Relaxed surfaces of CdCl2Br2Tl2 (I4/mmm)

Miller indices refer to the conventional cell with roughly a = 5.2 Å, c = 16.2 Å. A slab's termination, or an adsorbate's site, needn't be the most stable one. Unless it was free, the lattice is the bulk crystal's, which may come from another functional.

A (110) slab (8 Br, 4 Cd, 8 Cl and 8 Tl atoms), relaxed in r2SCAN+rVV10 with the first 12 atoms held:
28
Lattice="7.2554 0 0 -3.6277 8.195 0 0 0 28.9109" pbc="T T F"
Cd 3.628 0 12.642
Tl 0 2.247 12.642
Br 3.628 2.748 12.642
Br 0 5.447 12.642
Tl 3.628 5.948 12.642
Cl 1.814 0 14.455
Cl 5.442 0 14.455
Cd 0 0 16.269
Tl 3.628 2.247 16.269
Br 0 2.748 16.269
Br 3.628 5.447 16.269
Tl 0 5.948 16.269
Cl 2.749 0 7.483
Cd 0.514 0 8.636
Br -0.238 2.476 8.659
Br 3.39 5.719 8.659
Tl 3.767 2.282 9.262
Tl 0.139 5.913 9.262
Cl 5.338 0 10.731
Cl 1.629 0 10.986
Cl 5.257 0 17.925
Cl 1.71 0 18.18
Tl 0.139 2.282 19.649
Tl 3.767 5.913 19.649
Cd 4.142 0 20.275
Br 3.39 2.476 20.252
Br -0.238 5.719 20.252
Cl 6.377 0 21.428

A (110) slab (8 Br, 4 Cd, 8 Cl and 8 Tl atoms), relaxed in r2SCAN+rVV10 with the first 14 atoms held:
28
Lattice="7.2554 0 0 -3.6277 8.195 0 0 0 27.097" pbc="T T F"
Cd 3.628 0 10.828
Tl 0 2.247 10.828
Br 3.628 2.748 10.828
Br 0 5.447 10.828
Tl 3.628 5.948 10.828
Cl 1.814 0 12.642
Cl 5.442 0 12.642
Cd 0 0 14.455
Tl 3.628 2.247 14.455
Br 0 2.748 14.455
Br 3.628 5.447 14.455
Tl 0 5.948 14.455
Cl 1.814 0 16.269
Cl 5.442 0 16.269
Br 0 2.504 6.537
Br 3.628 5.691 6.537
Cd 0 0 7.083
Tl 3.628 2.509 7.762
Tl 0 5.686 7.762
Cl 1.924 0 8.765
Cl 5.332 0 8.765
Br 3.628 2.761 17.496
Br 0 5.434 17.496
Cd 3.628 0 18.323
Tl 0 2.053 18.262
Tl 3.628 6.142 18.262
Cl 1.671 0 19.811
Cl 5.584 0 19.811

A (112) slab (8 Br, 4 Cd, 8 Cl and 8 Tl atoms), relaxed in r2SCAN+rVV10 with the first 8 atoms held:
28
Lattice="7.2554 0 0 0 8.9621 0 0 0 27.6689" pbc="T T F"
Cd 3.628 7.494 12.176
Tl 0 0.586 13.085
Br 3.628 1.045 13.288
Cl 1.814 6.759 13.834
Cl 5.442 6.759 13.834
Br 0 3.512 14.381
Tl 3.628 3.97 14.583
Cd 0 6.025 15.493
Br 6.596 7.782 6.957
Cl 2.829 0.744 7.462
Tl 3.836 6.964 8.116
Cd 0.585 0.372 8.525
Br 7.206 2.459 9.948
Tl 3.888 1.916 10.09
Cl 1.662 8.012 10.515
Cl 5.416 8.128 10.457
Br 3.622 4.883 11.277
Tl 7.2 5.421 11.431
Tl 3.572 8.098 16.238
Br 7.249 8.636 16.392
Cl 1.788 5.391 17.212
Cl 5.29 5.507 17.153
Tl 0.261 2.64 17.579
Br 3.578 2.098 17.721
Cd 4.213 4.185 19.144
Tl 0.209 6.555 19.553
Cl 6.457 3.813 20.207
Br 2.969 5.736 20.712

A (001) slab (4 Br, 2 Cd, 4 Cl and 4 Tl atoms), relaxed in r2SCAN+rVV10:
14
Lattice="5.1304 0 0 0 5.1304 0 0 0 28.0918" pbc="T T F"
Br 0 0 7.189
Tl 2.565 2.565 7.806
Cd 0 0 9.868
Cl 2.565 0 9.969
Cl 0 2.565 9.969
Tl 2.565 2.565 12.254
Br 0 0 12.663
Br 2.565 2.565 15.428
Tl 0 0 15.838
Cl 2.565 0 18.123
Cl 0 2.565 18.123
Cd 2.565 2.565 18.223
Tl 0 0 20.286
Br 2.565 2.565 20.903

A (211) slab (20 Br, 10 Cd, 20 Cl and 20 Tl atoms), relaxed in r2SCAN+rVV10 with the first 24 atoms held:
70
Lattice="11.4719 0 0 -4.5887 16.5499 0 0 0 25.7611" pbc="T T F"
Br -1.147 5.871 10.989
Br 2.294 14.146 10.989
Tl 10.325 2.703 11.433
Tl 2.294 10.978 11.433
Cl 4.589 0.477 11.744
Cl 8.03 8.752 11.744
Tl 2.294 6.527 12.056
Tl 5.736 14.801 12.056
Br 2.294 3.358 12.5
Br 5.736 11.633 12.5
Cd 2.294 0.636 12.881
Cl 8.03 0.636 12.881
Cl 0 8.911 12.881
Cd 5.736 8.911 12.881
Br 5.736 6.189 13.262
Br -2.294 14.464 13.262
Tl 5.736 3.021 13.705
Tl -2.294 11.296 13.705
Cl 0 0.795 14.017
Cl 3.442 9.07 14.017
Tl 9.177 6.845 14.328
Tl 1.147 15.12 14.328
Br 9.177 3.676 14.772
Br 1.147 11.951 14.772
Cl -2.295 16.484 7.209
Br 4.129 10.72 7.496
Br 3.384 5.898 7.87
Tl -0.077 6.022 7.98
Tl 3.412 14.211 8.061
Cd 3.489 8.398 8.24
Cd 0.097 0.114 8.291
Br 0.15 2.858 8.301
Cl 1.078 16.497 8.341
Cl 9.016 8.241 8.356
Br 6.598 13.966 8.632
Tl 3.343 2.211 9.056
Cl 9.169 0.291 9.226
Cl 1.191 8.599 9.4
Tl 7.045 10.833 9.453
Tl -1.148 14.729 9.658
Tl 7.087 6.295 10.048
Cd 6.89 0.463 10.482
Cl 4.695 8.526 10.52
Cd -1.163 8.759 10.469
Br -1.199 11.467 10.503
Br 6.858 3.162 10.598
Cl 1.135 0.241 10.659
Cl 6.895 9.306 15.102
Cl 3.336 1.022 15.241
Br 1.172 6.385 15.164
Cd 9.193 0.788 15.292
Cd 1.141 9.084 15.279
Br 4.641 14.63 15.258
Tl 0.943 3.253 15.713
Tl 4.59 11.368 16.103
Tl -3.603 15.264 16.309
Cl 6.839 0.948 16.362
Cl -1.139 9.256 16.535
Tl 4.687 7.336 16.705
Br -3.156 12.131 17.129
Cl 10.486 1.306 17.405
Cl 2.364 9.601 17.42
Cd 4.541 1.149 17.521
Br 7.881 6.69 17.46
Cd 7.933 9.433 17.47
Tl 0.03 11.886 17.7
Tl 8.107 3.526 17.781
Br 4.647 3.649 17.891
Br -0.688 15.378 18.265
Cl 5.736 9.613 18.552

A (101) slab (12 Br, 6 Cd, 12 Cl and 12 Tl atoms), relaxed in r2SCAN+rVV10 with the first 18 atoms held:
42
Lattice="8.9621 0 0 2.9369 9.8314 0 0 0 29.0883" pbc="T T F"
Tl 5.439 3.73 12.096
Tl 6.907 8.645 12.096
Cl 6.759 0.658 12.767
Cl 8.228 5.574 12.767
Tl 9.549 2.502 13.439
Tl 11.017 7.418 13.439
Br 3.512 1.628 14.394
Br 4.98 6.544 14.394
Cd 6.025 0.877 15.215
Cl 6.759 3.335 15.215
Cd 7.494 5.793 15.215
Cl 8.228 8.251 15.215
Br 8.538 0.127 16.036
Br 10.007 5.042 16.036
Tl 3.97 4.168 16.992
Tl 5.439 9.084 16.992
Cl 5.291 1.097 17.664
Cl 6.759 6.012 17.664
Tl 8.362 8.201 7.691
Cl 9.806 5.425 7.809
Cl 11.093 9.75 7.812
Tl 1.758 2.126 8.924
Tl 3.309 7.041 8.964
Br 4.756 0.991 9.634
Br 6.419 6.377 9.649
Cd 7.399 0.488 10.175
Cl 7.991 2.963 10.225
Cd 8.886 5.352 10.18
Cl 9.713 7.81 10.526
Br 2.405 4.468 11.13
Br 3.937 9.693 11.14
Tl 9.576 7.91 18.438
Tl 8.11 2.853 18.509
Br 3.558 6.652 19.414
Br 2.333 2.324 19.536
Cd 6.146 6.224 20.135
Cd 4.733 1.269 20.178
Cl 6.496 8.76 20.271
Br 7.134 0.455 20.731
Br 8.675 5.608 20.715
Cl 5.485 3.785 20.774
Tl 2.562 4.662 21.575

A (103) slab (16 Br, 8 Cd, 16 Cl and 16 Tl atoms), relaxed in r2SCAN+rVV10 with the first 22 atoms held:
56
Lattice="10.2607 0 0 -2.5652 11.2419 0 0 0 29.3825" pbc="T T F"
Tl 0 11.124 12.49
Tl 5.13 11.124 12.49
Cl 0 7.73 12.821
Cd 2.565 7.73 12.821
Cl 5.13 7.73 12.821
Cd 7.696 7.73 12.821
Tl 0 4.336 13.153
Tl 5.13 4.336 13.153
Br 2.565 2.214 14.68
Br 7.696 2.214 14.68
Cl 2.565 5.974 14.691
Cl 7.696 5.974 14.691
Br 2.565 9.733 14.703
Br 7.696 9.733 14.703
Tl 0 7.612 16.23
Tl 5.13 7.612 16.23
Cl 0 4.218 16.561
Cd 2.565 4.218 16.561
Cl 5.13 4.218 16.561
Cd 7.696 4.218 16.561
Tl 0 0.824 16.893
Tl 5.13 0.824 16.893
Cl 0.006 1.704 7.227
Br 7.703 8.425 7.403
Br 2.56 8.977 7.402
Cd 7.696 10.787 8.444
Cd 2.569 11.028 8.938
Tl 2.141 2.987 9.068
Tl 8.116 2.992 9.06
Cl -0.059 11.141 9.126
Cl 5.193 11.14 9.121
Tl -0.015 7.906 9.465
Tl 5.162 7.876 9.453
Br 5.132 2.099 10.292
Cl 7.694 9.542 10.945
Br 2.578 5.694 10.981
Br 7.677 5.658 11.002
Br 0 1.963 11.112
Cl 2.566 9.631 11.107
Cl 7.695 2.317 18.276
Br 0 9.985 18.27
Cl 2.566 2.406 18.438
Br 2.584 6.289 18.38
Br 7.683 6.254 18.401
Br 5.128 9.849 19.09
Tl 0.015 4.042 19.917
Tl 5.098 4.072 19.929
Cl 0.059 0.807 20.256
Cl 5.068 0.807 20.262
Tl 2.145 8.956 20.322
Tl 8.12 8.961 20.314
Cd 7.692 0.92 20.444
Cd 2.565 1.161 20.938
Br 7.701 2.971 21.981
Br 2.558 3.523 21.98
Cl -0.006 10.244 22.156

A (210) slab (18 Br, 9 Cd, 18 Cl and 18 Tl atoms), relaxed in r2SCAN+rVV10 with the first 21 atoms held:
63
Lattice="11.4719 0 0 0 16.39 0 0 0 23.5775" pbc="T T F"
Cl 0 0 10.642
Tl 5.736 2.247 10.642
Br 5.736 5.447 10.642
Cl 0 8.195 10.642
Cd 5.736 8.195 10.642
Br 5.736 10.943 10.642
Tl 5.736 14.143 10.642
Cl 3.442 0 11.789
Cd 9.177 0 11.789
Br 9.177 2.748 11.789
Tl 9.177 5.948 11.789
Cl 3.442 8.195 11.789
Tl 9.177 10.442 11.789
Br 9.177 13.642 11.789
Cl 6.883 0 12.936
Tl 1.147 2.247 12.936
Br 1.147 5.447 12.936
Cd 1.147 8.195 12.936
Cl 6.883 8.195 12.936
Br 1.147 10.943 12.936
Tl 1.147 14.143 12.936
Br 7.5 2.429 6.637
Br 7.5 13.961 6.637
Cd 6.947 0 7.148
Cl 1.279 8.195 7.217
Cl 0.852 0 7.28
Tl 6.918 5.673 7.744
Tl 6.918 10.717 7.744
Cd 10.502 8.195 8.23
Br 10.087 5.557 8.262
Cl 4.654 8.195 8.309
Br 10.087 10.833 8.262
Cl 4.716 0 8.352
Tl 10.593 2.207 8.567
Tl 10.593 14.183 8.567
Cd 2.335 0 9.324
Cl 8.199 0 9.418
Tl 2.323 6.123 9.375
Cl 8.039 8.195 9.373
Tl 2.323 10.268 9.375
Br 2.263 2.779 9.761
Br 2.263 13.611 9.761
Br 4.62 2.779 13.816
Br 4.62 13.611 13.816
Cl 10.156 0 14.159
Tl 4.56 6.123 14.203
Cl 10.316 8.195 14.204
Tl 4.56 10.268 14.203
Cd 4.548 0 14.253
Tl 7.762 2.207 15.011
Tl 7.762 14.183 15.011
Cl 2.167 0 15.226
Br 8.268 5.557 15.315
Cl 2.229 8.195 15.269
Cd 7.853 8.195 15.347
Br 8.268 10.833 15.315
Tl 11.437 5.673 15.833
Tl 11.437 10.717 15.833
Cl 6.032 0 16.298
Cd 11.408 0 16.43
Cl 5.604 8.195 16.361
Br 10.855 2.429 16.941
Br 10.855 13.961 16.941
